Relaxed point defects in Li5NbO5 (C2/m)

Each is one defect in a periodic cell, named by the atoms that it adds and removes. Nearby atoms may have rearranged, and its site needn't be the most stable one. Unless it was free, the lattice is the bulk crystal's, which may come from another functional.

Li in place of one O atom (Li41Nb8O39, charge +1), loosely relaxed in r2SCAN:
88
Lattice="9.6723 0 0.0065 1.8645 8.0203 -5.4784 -1.8645 8.0203 5.4784" pbc="T T T"
Li 4.392 8.02 -4.636
O 9.655 8.049 -4.527
O 7.513 10.027 -3.772
O 7.518 6.021 -3.725
O 2.672 8.073 -3.707
Li 3.046 6.021 -3.502
Li 7.826 8.021 -3.537
Li 3.106 10.026 -3.541
Nb 5.761 6.01 -2.765
O 5.785 8.019 -2.823
Nb 10.584 8.077 -2.833
Nb 5.779 10.02 -2.803
Nb 0.941 4.039 -2.73
O 5.78 4.016 -2.703
O 0.978 6.046 -2.55
Li 8.336 10.025 -2.076
Li 3.686 4 -1.986
Li 8.505 6.023 -1.989
Li 3.641 8.052 -1.979
Li 3.654 11.998 -1.986
O 8.853 4.006 -1.792
O 4.001 6.07 -1.797
O 8.855 8.139 -1.813
O 4.093 10.023 -1.79
O 8.86 11.904 -1.805
O 6.737 2.004 -0.996
O 1.883 3.955 -0.982
O 6.713 6.041 -1.016
O 1.758 8.368 -1.002
Li 0.709 10.032 -1.011
O 6.724 10.027 -1.009
O 1.764 11.688 -1.005
O 6.711 14.005 -1.019
Li 2.356 2.003 -0.862
Li 7.151 4.009 -0.908
Li 2.304 5.957 -0.894
Li 7.18 8.04 -0.867
Li 7.183 12.008 -0.864
Li 2.304 14.094 -0.896
Li 2.692 10.026 -0.74
Li 4.832 2.003 -0.041
Li 0.037 3.943 -0.045
Li 4.808 6.047 -0.024
Li 9.62 7.881 0.013
Li 5.023 10.026 -0.026
Li 9.613 12.168 0.021
Li 4.803 14.002 -0.024
Li 7.301 2.011 0.786
Li 2.53 4.004 0.843
Li 7.289 6.026 0.791
Li 2.462 8.047 0.816
Li 2.463 12.003 0.818
Li 7.281 14.023 0.784
O 2.938 6.055 0.945
Li 7.4 10.028 0.87
O 2.938 13.995 0.948
O 2.959 1.998 0.951
O 7.793 3.979 0.955
O 7.826 7.943 0.973
O 2.996 10.026 1.018
O 7.828 12.11 0.977
O 0.812 3.952 1.771
O 5.653 6.003 1.753
O 0.82 7.985 1.771
O 5.692 10.025 1.771
O 0.819 12.061 1.772
Li 5.966 4.006 1.943
Li 1.179 6.012 1.975
Li 6.024 8.009 1.955
Li 1.18 10.028 1.989
Li 6.027 12.038 1.956
O 3.909 4.007 2.651
Nb 8.725 3.97 2.65
Nb 3.895 6.013 2.711
Nb -0.924 8.018 2.741
Nb 3.933 10.023 2.742
O 8.728 10.026 2.662
O 3.921 8.012 2.771
O -0.892 5.983 2.905
Li 6.643 6.011 3.486
Li 1.819 8.025 3.492
Li 6.652 10.026 3.488
O 2.137 5.964 3.68
O 6.988 8.018 3.684
O 2.167 10.022 3.686
O 0.015 8.063 4.495
Li 5.286 8.02 4.567
Li -1.825 8.075 5.428

Li in place of one O atom (Li41Nb8O39, charge +3), loosely relaxed in r2SCAN:
88
Lattice="9.6723 0 0.0065 1.8645 8.0203 -5.4784 -1.8645 8.0203 5.4784" pbc="T T T"
Li 4.366 8.015 -4.692
O 9.639 7.952 -4.525
O 7.58 6.052 -3.686
O 2.655 7.982 -3.658
O 7.53 10.016 -3.702
Li 7.756 8.045 -3.455
Li 3.055 9.974 -3.454
Li 3.134 6.055 -3.444
Nb 10.516 8.01 -2.88
Nb 0.983 3.947 -2.688
Nb 5.844 6.014 -2.748
Nb 5.782 10.052 -2.742
Nb 0.945 11.967 -2.71
O 5.879 8.035 -2.624
O 1.111 9.915 -2.413
Li 3.951 8.016 -2.088
Li 3.76 3.929 -2.02
O 1.104 6.243 -2.045
Li 8.456 10.086 -1.964
Li 3.706 12.052 -1.986
Li 8.539 6.012 -1.882
O 8.902 4.02 -1.756
O 4.103 6.089 -1.754
O 4.028 9.966 -1.764
O 8.864 12.044 -1.781
O 8.904 8.117 -1.711
O 6.645 14.036 -1.08
O 6.688 1.971 -1.027
O 1.948 3.867 -0.966
O 6.786 5.963 -0.979
O 6.727 10.163 -0.985
O 1.89 12.147 -0.974
Li 2.372 1.955 -0.851
Li 2.601 5.623 -0.901
Li 7.065 8.015 -0.898
Li 7.212 4 -0.831
Li 2.396 10.281 -0.847
Li 7.215 12.079 -0.808
Li 2.372 14.052 -0.819
Li 5.018 6.035 -0.08
Li 4.793 1.962 -0.02
Li -0.002 3.867 0.036
Li 1.004 6.752 -0.028
Li 4.851 10.065 -0.014
Li 0.019 12.196 0.034
Li 4.819 14.068 -0.039
Li 9.166 8.563 0.074
Li 7.231 2.015 0.744
Li 7.226 14.031 0.702
Li 2.498 3.892 0.894
Li 7.356 5.996 0.859
O 2.739 6.138 0.907
O 2.928 10.013 0.938
Li 7.275 10.095 0.865
Li 2.526 12.114 0.881
O 2.971 1.889 0.993
O 7.843 3.836 1.019
O 7.631 8.08 0.974
O 7.882 12.261 1.049
O 3.022 14.122 0.992
Li 2.643 8.096 1.123
O 0.696 8.01 1.45
O 5.615 5.957 1.719
O 0.818 3.94 1.8
O 5.653 10.114 1.768
O 0.84 12.178 1.824
Li 6.027 3.99 1.926
Li 5.935 8.04 1.923
Li 1.16 10.035 1.907
Li 6.079 12.091 1.977
Li 1.106 5.916 2.089
O 3.764 4.021 2.575
Nb 3.855 6.011 2.645
O 8.728 5.99 2.578
O 3.927 8.025 2.612
O 8.762 10.042 2.591
Nb 8.678 7.954 2.664
Nb 3.905 10.054 2.7
O 3.838 12.045 2.71
Li 6.571 5.985 3.454
Li 1.786 8.021 3.528
Li 6.611 10.031 3.485
O 2.139 9.966 3.639
O 2.134 6.06 3.665
O 6.977 8.005 3.663
O -0.021 8.016 4.391
Li 5.235 8.007 4.496
Li -1.767 8.001 5.374

Li in place of one O atom (Li41Nb8O39, charge +2, atomic moments summing to 0.5 μB), loosely relaxed in r2SCAN:
88
Lattice="9.6723 0 0.0065 1.8645 8.0203 -5.4784 -1.8645 8.0203 5.4784" pbc="T T T"
Li 4.401 8.03 -4.638
O 9.677 8.074 -4.498
O 7.513 10.024 -3.761
O 7.528 6.035 -3.715
O 2.672 8.095 -3.701
Li 3.132 10.024 -3.558
Li 3.089 6.004 -3.527
Li 7.84 8.039 -3.534
Nb 5.767 6.013 -2.768
Nb 10.603 7.947 -2.796
O 5.769 8.021 -2.814
Nb 5.769 10.021 -2.803
O 5.782 4.019 -2.716
O 0.958 6.041 -2.563
Li 3.699 4 -1.998
Li 8.47 5.987 -1.977
Li 3.693 8.057 -1.998
Li 8.271 10.022 -2.046
Li 3.694 11.994 -2
O 8.859 4.009 -1.794
O 4.003 6.064 -1.806
O 8.881 8.223 -1.796
O 4.073 10.025 -1.807
O 8.886 11.818 -1.794
O 6.731 2.005 -0.997
O 1.877 3.968 -0.996
O 6.72 6.039 -1.018
O 1.747 8.411 -1.027
Li 0.629 10.032 -1.006
O 6.692 10.026 -1.002
O 1.754 11.648 -1.029
O 6.72 14.009 -1.019
Li 2.377 2.004 -0.858
Li 7.15 4.003 -0.894
Li 2.349 5.904 -0.875
Li 7.164 8.045 -0.871
Li 7.168 12.004 -0.869
Li 2.348 14.142 -0.875
Li 2.681 10.027 -0.742
Li 0.026 0.064 -0.037
Li 4.834 2.004 -0.043
Li 0.026 3.944 -0.037
Li 4.82 6.042 -0.025
Li 9.591 7.893 0.031
Li 4.99 10.025 -0.021
Li 9.592 12.161 0.032
Li 4.818 14.01 -0.025
Li 7.285 2.004 0.779
Li 2.538 3.997 0.84
Li 7.276 6.028 0.783
Li 2.475 8.05 0.814
Li 7.36 10.025 0.842
Li 2.477 12.001 0.815
Li 7.274 14.023 0.781
O 2.966 2.002 0.943
O 2.947 6.051 0.942
O 2.947 13.998 0.943
O 7.812 3.954 0.981
O 7.824 7.939 0.979
O 2.999 10.025 1.011
O 7.826 12.114 0.979
O 0.809 3.933 1.776
O 5.664 5.991 1.764
O 0.81 7.979 1.763
O 5.691 10.025 1.777
O 0.81 12.069 1.762
Li 5.977 3.987 1.944
Li 1.225 6.027 1.95
Li 6.012 8.011 1.953
Li 1.216 10.024 1.967
Li 6.013 12.038 1.954
O 3.9 4.008 2.663
Nb 8.74 4.082 2.681
Nb 3.902 6.017 2.71
Nb -0.928 8.049 2.737
Nb 3.934 10.021 2.738
O 8.73 10.026 2.656
Nb -0.928 12.002 2.737
O 3.921 8.01 2.761
O -0.911 5.986 2.91
Li 6.606 6.046 3.5
Li 1.833 8.029 3.482
Li 6.618 10.025 3.5
O 2.138 5.969 3.672
O 6.994 8.021 3.684
O 2.164 10.025 3.673
O 0.011 8.059 4.483
Li 5.285 8.027 4.583

Li in place of one Nb atom (Li41Nb7O40, charge -4), loosely relaxed in r2SCAN:
88
Lattice="9.6723 0 0.0065 1.8645 8.0203 -5.4784 -1.8645 8.0203 5.4784" pbc="T T T"
Li 11.232 8.019 -5.216
Li 4.302 8.019 -4.698
O 9.493 8.02 -4.605
O 2.736 8.019 -3.816
O 7.534 5.963 -3.658
O 7.535 10.074 -3.66
Li 2.888 6.18 -3.495
Li 2.89 9.859 -3.495
Li 8.105 8.019 -3.41
O 5.77 4.013 -2.738
Nb 10.599 4.126 -2.74
O 0.932 5.987 -2.742
Nb 5.773 6.044 -2.738
O 5.769 8.019 -2.742
Li 10.604 8.02 -2.743
O 0.934 10.05 -2.741
Nb 5.773 9.996 -2.736
Nb 10.603 11.907 -2.735
O 5.77 12.023 -2.739
Li 3.432 8.019 -2.069
Li 3.636 4.021 -1.998
Li 8.653 6.179 -1.986
Li 8.653 9.858 -1.986
Li 3.636 12.017 -1.999
O 8.844 3.981 -1.755
O 4.003 5.963 -1.82
O 4.004 10.075 -1.822
O 8.845 12.057 -1.756
O 8.804 8.019 -1.663
O 6.677 2.061 -0.982
O 1.876 3.965 -0.982
O 6.625 5.999 -0.95
O 1.877 12.075 -0.979
O 6.679 13.978 -0.979
Li 2.323 1.979 -0.877
Li 2.309 6.155 -0.897
O 2.05 8.018 -0.87
Li 2.309 9.881 -0.9
O 6.626 10.038 -0.95
Li 2.323 14.059 -0.875
Li 7.181 4.034 -0.833
Li 7.237 8.019 -0.782
Li 7.181 12.003 -0.833
Li 0.311 8.018 -0.267
Li 4.865 1.987 0.02
Li 0 4.008 -0.004
Li 4.809 6.03 -0.02
Li 4.808 10.007 -0.021
Li 9.672 12.029 0.004
Li 4.865 14.049 0.021
Li 2.492 3.983 0.829
Li 2.491 12.055 0.832
Li 7.365 1.862 0.897
O 3.047 2.019 0.95
Li 7.35 6.038 0.876
Li 2.533 8.019 0.862
Li 7.35 9.999 0.875
Li 7.366 14.176 0.9
O 7.797 4.052 0.978
O 2.996 5.951 0.982
O 2.995 10.083 0.982
O 7.796 11.984 0.978
O 3.047 14.018 0.951
O 7.672 8.018 1.067
O 0.824 8.017 1.74
O 0.832 4.035 1.755
O 5.66 6.015 1.798
O 5.66 10.022 1.798
O 0.83 12.002 1.758
Li 6.038 3.996 2
Li 1.126 6.02 1.954
Li 6.007 8.019 2.027
Li 1.124 10.017 1.953
Li 6.038 12.041 2.001
O -0.932 6.023 2.735
Nb 3.909 5.985 2.743
O 3.903 8.02 2.735
Nb 8.734 8.017 2.739
O -0.93 10.01 2.736
Nb 3.911 10.054 2.738
Li 6.683 6.021 3.524
Li 1.804 8.018 3.451
Li 6.683 10.017 3.523
O 2.149 6.015 3.68
O 6.985 8.02 3.741
O 2.15 10.022 3.678
O 0.137 8.02 4.409
Li 5.278 8.02 4.62

Li in place of one Nb atom (Li41Nb7O40, charge -3, atomic moments summing to 0.8 μB), loosely relaxed in r2SCAN:
88
Lattice="9.6723 0 0.0065 1.8645 8.0203 -5.4784 -1.8645 8.0203 5.4784" pbc="T T T"
Li 11.294 8.019 -5.272
Li 4.333 8.019 -4.679
O 9.548 8.019 -4.584
O 2.727 8.019 -3.786
O 7.533 5.981 -3.673
O 7.533 10.055 -3.674
Li 2.906 6.14 -3.486
Li 2.906 9.898 -3.486
Li 8.069 8.019 -3.438
Nb 0.934 4.12 -2.743
O 0.933 5.988 -2.743
Nb 5.769 6.038 -2.74
O 5.77 8.017 -2.74
Li 10.603 8.019 -2.741
O 0.934 10.049 -2.742
Nb 5.769 9.999 -2.74
Nb 0.934 11.915 -2.742
Li 3.638 4.02 -1.992
Li 8.634 6.139 -1.993
Li 3.472 8.019 -2.042
Li 8.634 9.898 -1.993
Li 3.638 12.018 -1.993
O 8.843 3.99 -1.762
O 4.006 5.983 -1.805
O 4.006 10.056 -1.806
O 8.844 12.049 -1.763
O 8.812 8.018 -1.692
O 6.686 2.028 -0.975
O 1.878 3.98 -0.977
O 6.653 6.007 -0.955
O 6.654 10.03 -0.956
O 1.878 12.058 -0.978
O 6.686 14.01 -0.975
Li 2.314 1.99 -0.878
Li 2.295 6.113 -0.903
O 1.989 8.018 -0.896
Li 2.295 9.924 -0.904
Li 2.315 14.047 -0.878
Li 7.184 4.027 -0.835
Li 7.206 8.019 -0.799
Li 7.185 12.011 -0.835
Li 0.243 8.018 -0.205
Li 4.854 1.99 0.014
Li 0.001 4.008 -0.004
Li 4.82 6.025 -0.014
Li 4.82 10.012 -0.015
Li 0.001 12.029 -0.003
Li 4.854 14.046 0.014
Li 2.489 3.99 0.834
Li 2.489 12.047 0.834
Li 7.38 1.902 0.902
Li 7.36 6.027 0.879
Li 2.532 8.018 0.876
Li 7.36 10.01 0.878
Li 7.38 14.136 0.902
O 3.021 2.01 0.955
O 7.797 4.036 0.977
O 2.989 5.987 0.974
O 7.706 8.018 1.038
O 2.988 10.048 0.973
O 7.796 12.001 0.978
O 3.021 14.027 0.955
O 0.827 8.018 1.743
O 0.831 4.027 1.761
O 5.661 6.012 1.793
O 5.661 10.024 1.792
O 0.83 12.009 1.762
Li 6.036 3.997 1.992
Li 1.123 6.014 1.966
Li 6.014 8.019 2.01
Li 1.123 10.023 1.966
Li 6.036 12.04 1.993
O 3.906 4.006 2.739
O -0.932 6.024 2.735
Nb 3.904 5.995 2.74
Nb -0.93 8.017 2.737
O 3.904 8.021 2.737
O -0.931 10.01 2.735
Nb 3.904 10.047 2.739
O 3.905 12.032 2.74
Li 6.687 6.015 3.512
Li 1.795 8.019 3.468
Li 6.687 10.023 3.512
O 2.149 6.013 3.686
O 6.982 8.02 3.734
O 2.149 10.025 3.686
O 0.104 8.019 4.442
Li 5.279 8.019 4.605

Nb in place of one O atom (Li40Nb9O39, charge +1), loosely relaxed in r2SCAN:
88
Lattice="9.6723 0 0.0065 1.8645 8.0203 -5.4784 -1.8645 8.0203 5.4784" pbc="T T T"
O 9.704 7.964 -4.591
Nb 3.836 7.944 -4.377
O 7.29 9.886 -3.891
O 7.421 6.059 -3.701
Li 8.113 7.986 -3.526
Li 2.904 10.279 -3.359
Li 2.953 5.672 -3.304
Nb 1.343 7.972 -3.016
O 1.075 5.948 -2.771
O 1.003 10.03 -2.836
Nb 10.569 4.012 -2.712
O 5.359 7.995 -2.682
Nb 10.514 11.974 -2.729
Nb 5.756 5.964 -2.6
Nb 5.702 10.03 -2.599
Li 8.619 6.127 -2.008
Li 8.612 9.885 -1.993
Li 3.593 3.892 -1.87
Li 3.537 12.099 -1.908
O 8.834 4.059 -1.768
O 8.919 8.014 -1.827
O 8.774 11.967 -1.758
O 3.995 10.201 -1.657
O 4.021 5.806 -1.642
Li 3.705 7.978 -1.641
O 6.845 2.07 -1.015
O 6.731 6.055 -0.962
O 1.97 8.019 -1.021
O 6.738 9.964 -1.016
O 1.777 12.006 -0.96
O 6.641 13.933 -0.966
Li 2.129 2.048 -0.886
O 1.825 3.973 -0.932
Li 7.329 7.993 -0.861
Li 2.172 13.946 -0.902
Li 7.299 4.061 -0.841
Li 2.268 6.005 -0.848
Li 2.251 9.992 -0.842
Li 7.182 12.019 -0.787
Li 0.203 8.009 -0.244
Li 5.444 2.762 -0.091
Li 0.034 3.993 -0.001
Li 9.648 11.999 0.033
Li 4.831 14.017 0.005
Li 4.698 6.002 0.103
Li 4.682 10.063 0.098
Li 4.186 1.186 0.241
Li 2.436 8.002 0.833
Li 7.298 10.023 0.845
Li 7.337 14.032 0.842
Li 7.465 1.91 0.861
Li 2.423 4.049 0.892
Li 7.276 5.976 0.888
Li 2.422 11.964 0.876
O 7.629 3.99 1.017
O 2.898 6.052 1.025
O 7.698 8.025 0.961
O 7.756 11.974 1.015
O 2.634 1.863 1.085
O 2.914 9.979 1.065
O 2.721 14.057 1.079
O 0.751 4.115 1.793
O 5.579 6.004 1.794
O 0.779 8.017 1.799
O 5.609 10.005 1.76
O 0.809 11.849 1.83
Li 5.923 7.988 1.93
Li 1.086 6.024 1.98
Li 1.107 9.965 1.998
Li 5.984 12.046 1.996
Li 5.931 4.027 2.069
O 3.871 3.969 2.606
Nb 8.624 7.991 2.619
O 3.895 12.008 2.736
Nb 3.841 5.991 2.768
O 8.672 6.013 2.772
Nb 3.919 9.988 2.767
O 3.861 8.003 2.87
O -0.968 9.969 2.858
Li 6.595 6 3.515
Li 1.768 7.963 3.488
Li 6.667 10.005 3.495
O 6.855 7.982 3.569
O 2.083 6.001 3.753
O 2.233 10.006 3.98
O -0.201 7.961 4.595
Li 5.223 8.004 4.58
Li 7.478 7.973 5.264

Nb in place of one O atom (Li40Nb9O39, charge +3, atomic moments summing to 1.7 μB), loosely relaxed in r2SCAN:
88
Lattice="9.6723 0 0.0065 1.8645 8.0203 -5.4784 -1.8645 8.0203 5.4784" pbc="T T T"
Li 4.415 7.996 -4.691
O 9.625 7.863 -4.413
O 7.573 5.994 -3.694
O 2.757 7.975 -3.679
O 7.555 9.995 -3.67
Li 3.169 6.002 -3.481
Li 3.104 10 -3.491
Li 7.882 8.005 -3.443
Nb 1.037 8.103 -2.814
Nb 0.966 3.993 -2.697
O 5.767 4.01 -2.67
Nb 5.855 6.03 -2.743
Nb 5.804 10.048 -2.73
O 5.878 8.025 -2.601
O 1.014 10.008 -2.594
O 1.018 6.033 -2.228
Li 3.771 3.888 -2.041
Li 3.9 7.991 -1.986
Li 8.519 10.107 -2.007
Li 3.679 12.013 -1.989
Li 8.521 5.908 -1.915
O 8.877 3.949 -1.767
O 4.123 6.011 -1.765
O 4.048 9.994 -1.763
O 8.862 12.083 -1.796
O 8.998 8.047 -1.472
O 6.63 14.017 -1.069
O 6.694 1.903 -0.974
O 1.968 3.792 -0.989
O 6.798 5.97 -0.983
O 6.771 10.156 -0.976
O 1.87 12.124 -0.992
Li 2.382 1.919 -0.852
Li 2.655 5.504 -0.937
Li 7.101 7.969 -0.862
Li 7.188 3.987 -0.838
Li 2.361 10.206 -0.846
Li 7.254 12.047 -0.797
Li 2.351 14.047 -0.846
Nb 0.88 7.083 -0.309
Li 5.087 6.009 -0.11
Li 4.83 1.917 0.007
Li 9.663 3.974 0.026
Li 4.819 10.086 0.018
Li 0.042 12.168 0.008
Li 4.784 14.032 -0.004
Li 0.088 15.966 -0.04
Li 8.948 8.999 0.19
Li 7.305 2.002 0.822
Li 7.409 6.014 0.841
O 2.493 6.255 0.769
Li 2.523 12.079 0.836
Li 7.278 14.017 0.79
Li 2.484 3.814 0.872
Li 7.195 10.172 0.918
O 3.012 1.863 0.996
O 7.803 3.912 0.996
O 7.564 8.085 1.022
Li 2.77 8.219 1.047
O 2.99 10.103 0.959
O 7.859 12.173 1.021
O 3.038 14.075 0.98
O 0.653 8.239 1.385
O 5.567 5.97 1.703
O 0.82 3.909 1.793
O 5.637 10.071 1.806
O 0.841 12.11 1.796
Li 6.013 4.002 1.904
Li 5.881 8.036 1.935
Li 1.191 10.085 1.902
Li 1.081 5.832 2.039
Li 6.034 12.051 2.005
O 3.756 4.037 2.503
O 8.786 6.039 2.552
O 3.872 8 2.569
O 8.69 10.021 2.61
Nb 8.744 4.042 2.729
Nb 3.866 6.022 2.724
Nb 8.607 8.027 2.707
Nb 3.914 10.071 2.756
Li 6.576 5.984 3.44
Li 1.783 8.018 3.479
Li 6.614 10.037 3.526
O 2.113 6.04 3.637
O 6.961 7.96 3.721
O 2.147 9.936 3.65
O -0.013 7.997 4.388
Li 5.3 8.01 4.674

Nb in place of one O atom (Li40Nb9O39, charge +5), loosely relaxed in r2SCAN:
88
Lattice="9.6723 0 0.0065 1.8645 8.0203 -5.4784 -1.8645 8.0203 5.4784" pbc="T T T"
Li 4.464 7.995 -4.673
O 9.587 7.905 -4.437
O 7.57 6.02 -3.704
O 2.702 7.944 -3.671
O 7.549 10.005 -3.684
Li 7.723 8.026 -3.582
Li 3.2 6 -3.488
Li 3.116 9.991 -3.479
Nb 10.641 8.083 -2.904
O 5.761 4.009 -2.685
Nb 5.844 6.022 -2.735
Nb 5.802 10.053 -2.725
Nb 0.943 12.022 -2.743
O 5.889 8.028 -2.638
O 1 9.954 -2.597
O 1.029 6.178 -2.062
Li 3.779 3.898 -2.019
Li 8.477 5.87 -1.96
Li 3.951 8.004 -1.999
Li 8.506 10.117 -2.024
Li 3.697 11.976 -1.964
O 8.885 3.97 -1.775
O 4.048 9.965 -1.755
O 8.871 12.062 -1.791
O 4.123 6.057 -1.737
O 9.104 8.093 -1.405
O 6.701 1.909 -0.989
O 1.939 3.792 -0.99
Li 2.599 5.522 -1.012
O 6.816 5.979 -0.996
O 6.802 10.127 -0.981
O 1.872 12.107 -0.987
O 6.716 14.028 -1.019
Li 7.104 7.989 -0.867
Li 2.407 1.915 -0.835
Li 7.188 3.993 -0.842
Li 2.368 10.213 -0.836
Li 7.283 12.016 -0.777
Li 2.359 14.035 -0.844
Nb 0.733 7.059 -0.192
Li 5.122 5.993 -0.109
Li 4.82 1.957 0.002
Li 9.656 3.916 0.041
Li 4.803 10.075 0.023
Li 0.055 12.208 0.023
Li 4.743 14.007 0.034
Li 8.938 9.173 0.218
O 2.28 6.264 0.644
Li 7.272 2.063 0.794
Li 7.406 5.971 0.829
Li 2.529 12.084 0.85
Li 7.267 13.989 0.793
Li 2.48 3.79 0.867
Li 7.163 10.176 0.907
O 2.998 1.867 1.007
O 7.813 3.924 1.003
O 7.622 8.045 1.005
Li 2.765 8.205 1.016
O 2.979 10.09 0.959
O 7.863 12.199 1.038
O 3.029 14.08 0.987
O 0.669 8.31 1.308
O 5.568 5.97 1.712
O 0.822 3.872 1.812
O 5.634 10.048 1.8
O 0.832 12.165 1.83
Li 6.01 4 1.901
Li 5.877 8.027 1.884
Li 1.224 10.107 1.913
Li 6.021 12.053 1.988
Li 1.103 5.734 2.115
O 3.753 4.05 2.523
O 8.702 10.007 2.535
O -0.858 6.026 2.584
O 3.85 7.968 2.556
Nb 8.598 7.979 2.711
Nb 3.904 10.062 2.744
Nb 3.94 6.011 2.829
Nb -0.9 11.912 2.782
Li 6.638 5.955 3.45
Li 1.843 8.017 3.519
Li 6.579 10.041 3.521
O 2.148 6.028 3.648
O 6.983 7.968 3.728
O 2.15 9.948 3.655
O 0.019 8.019 4.362
Li 5.297 8.042 4.633
Li -1.657 7.973 5.384

Nb in place of one O atom (Li40Nb9O39, charge +7), loosely relaxed in r2SCAN:
88
Lattice="9.6723 0 0.0065 1.8645 8.0203 -5.4784 -1.8645 8.0203 5.4784" pbc="T T T"
Li 4.472 7.949 -4.56
O 10.428 7.477 -4.515
O 7.365 6.063 -3.77
O 7.452 9.938 -3.763
Li 7.52 8.022 -3.505
Li 3.018 10.271 -3.521
O 1.105 9.907 -3.122
O 5.664 8.019 -2.807
Nb 5.666 10.076 -2.818
O 1.723 6.177 -2.709
Nb 1.044 3.902 -2.624
O 5.634 4.076 -2.636
Li 3.319 5.214 -2.612
Nb 10.541 8.095 -2.575
Nb 5.756 6.068 -2.531
Li 8.284 10.029 -2.051
O 8.939 4.229 -1.955
Li 8.411 6.045 -2.033
Li 3.637 12.083 -1.963
O 8.815 7.991 -1.912
O 8.851 11.826 -1.883
O 3.956 10.064 -1.805
Li 3.854 8.097 -1.645
O 4.164 6.188 -1.418
Li 4.092 3.778 -1.334
O 6.635 10.048 -1.052
O 6.788 2.015 -1.007
O 2.071 4.124 -1.042
O 6.842 6.088 -0.985
O 1.744 12.104 -0.982
O 6.709 14.065 -1.015
Li 7.175 4.008 -0.89
Li 7.108 8.082 -0.88
O 1.809 8.161 -0.935
Li 7.245 12.098 -0.89
Li 2.409 13.916 -0.878
Li 2.386 2.132 -0.831
Li 2.379 10.111 -0.79
Li 2.38 6.164 -0.749
O 1.064 15.229 -0.534
Li 9.407 0.477 -0.289
Li 9.724 11.533 -0.171
Li 5.025 14.028 -0.111
Li 4.99 1.791 -0.05
Li 9.59 4.16 0.035
Li 4.819 10.172 -0.044
Li 0.049 8.069 0.122
Li 4.792 6.122 0.218
Li 7.171 9.931 0.718
Li 7.279 2.175 0.814
O 8.396 12.696 0.82
Nb 0.329 13.999 0.81
Li 7.179 14.127 0.758
O 7.794 4.016 0.906
Li 2.484 4.149 0.916
Li 7.325 5.952 0.86
O 7.851 8.128 0.899
Li 2.526 11.961 0.903
O 2.751 1.869 0.972
O 2.881 6.135 1.049
Li 2.52 8.09 0.958
O 2.956 10.054 1.008
O 2.262 14.038 1.336
O 5.652 10.23 1.729
O 0.819 11.931 1.677
O 0.795 4.115 1.78
O 5.655 6.022 1.804
Li 5.935 3.994 1.907
Li 5.85 8.05 1.89
Li 1.164 6.075 2.024
O 0.763 8.068 1.983
Li 5.786 12.148 1.996
Li 1.228 9.998 2.077
O 3.832 4.021 2.566
Nb 8.69 4.028 2.648
O 8.565 6.004 2.565
Nb 8.572 7.93 2.623
Nb 3.893 6.008 2.717
O 3.953 8.059 2.704
Nb 3.927 10.038 2.713
O -0.886 10.022 3.011
Li 2.028 8.027 3.448
Li 6.602 10.117 3.404
Li 6.588 6.036 3.478
O 6.866 8.184 3.497
O 2.163 6.076 3.791
O 2.204 9.953 3.781
Li 5.188 8.042 4.351

Nb in place of one O atom (Li40Nb9O39, charge -1), loosely relaxed in r2SCAN:
88
Lattice="9.6723 0 0.0065 1.8645 8.0203 -5.4784 -1.8645 8.0203 5.4784" pbc="T T T"
Li 4.399 7.976 -4.671
O 9.593 8.034 -4.581
O 2.75 8.048 -3.771
O 7.459 10.022 -3.818
O 7.533 6.033 -3.706
Li 7.887 8.031 -3.556
Li 3.088 10.029 -3.616
Li 3.015 6.069 -3.508
O 5.752 8.019 -2.881
Nb 10.62 8.278 -2.88
Nb 5.711 10.011 -2.864
Nb 10.619 11.766 -2.873
Nb 5.779 6.002 -2.757
O 5.799 4.016 -2.666
Nb 0.939 4.104 -2.714
O 0.929 6.073 -2.66
Li 8.106 10.028 -2.125
Li 3.667 4.027 -1.983
Li 8.57 6.1 -2
Li 3.624 8.043 -2.033
Li 3.622 12.004 -2.031
O 8.852 4.03 -1.774
O 4.016 6.08 -1.801
O 4.065 10.033 -1.847
O 8.854 8.224 -1.696
O 8.85 11.829 -1.695
Nb 0.517 10.033 -1.204
O 6.738 2.008 -0.991
O 1.913 4.033 -0.989
O 6.708 6.103 -1.005
O 6.624 10.024 -1.025
O 6.708 13.955 -1.004
Li 2.284 2.006 -0.947
Li 7.162 4.025 -0.901
Li 2.289 6.097 -0.915
O 1.862 8.259 -0.944
O 1.862 11.8 -0.941
Li 2.289 13.953 -0.914
Li 7.187 8.064 -0.807
Li 7.181 11.985 -0.81
Li 2.776 10.027 -0.706
Li 4.787 2.013 -0.06
Li 9.679 3.999 -0.022
Li 4.825 6.076 -0.017
Li 5.018 10.033 0.007
Li 4.824 13.982 -0.017
Li 9.585 7.85 0.091
Li 9.585 12.201 0.089
Li 7.286 2.007 0.79
Li 2.534 4.048 0.808
Li 7.338 5.979 0.837
Li 7.337 14.072 0.839
O 2.943 2.008 0.875
O 7.722 3.999 0.905
O 2.982 6.091 0.947
Li 2.47 8.044 0.852
Li 7.449 10.025 0.908
Li 2.472 12.004 0.854
O 2.982 13.96 0.949
O 7.807 7.98 1.001
O 3.083 10.031 1.016
O 7.8 12.073 1
O 0.883 3.986 1.709
O 5.671 6.007 1.771
O 0.829 7.975 1.789
O 5.712 10.022 1.801
O 0.828 12.076 1.79
Li 6.014 3.995 1.925
Li 1.154 5.962 1.969
Li 6.058 8.008 1.983
Li 1.083 10.028 1.991
Li 6.05 12.038 1.987
O 3.903 4.005 2.597
Nb 3.913 5.985 2.718
O -0.939 5.954 2.822
Nb -0.922 7.927 2.766
O 3.922 8.003 2.811
O -0.912 10.026 2.758
Nb 3.951 10.007 2.77
Li 6.707 5.937 3.477
Li 1.807 7.997 3.493
Li 6.726 10.024 3.498
O 2.15 5.948 3.677
O 6.989 8.001 3.704
O 2.158 10.03 3.66
O 0.054 7.999 4.488
Li 5.295 7.999 4.575
Li 7.803 8.032 5.461
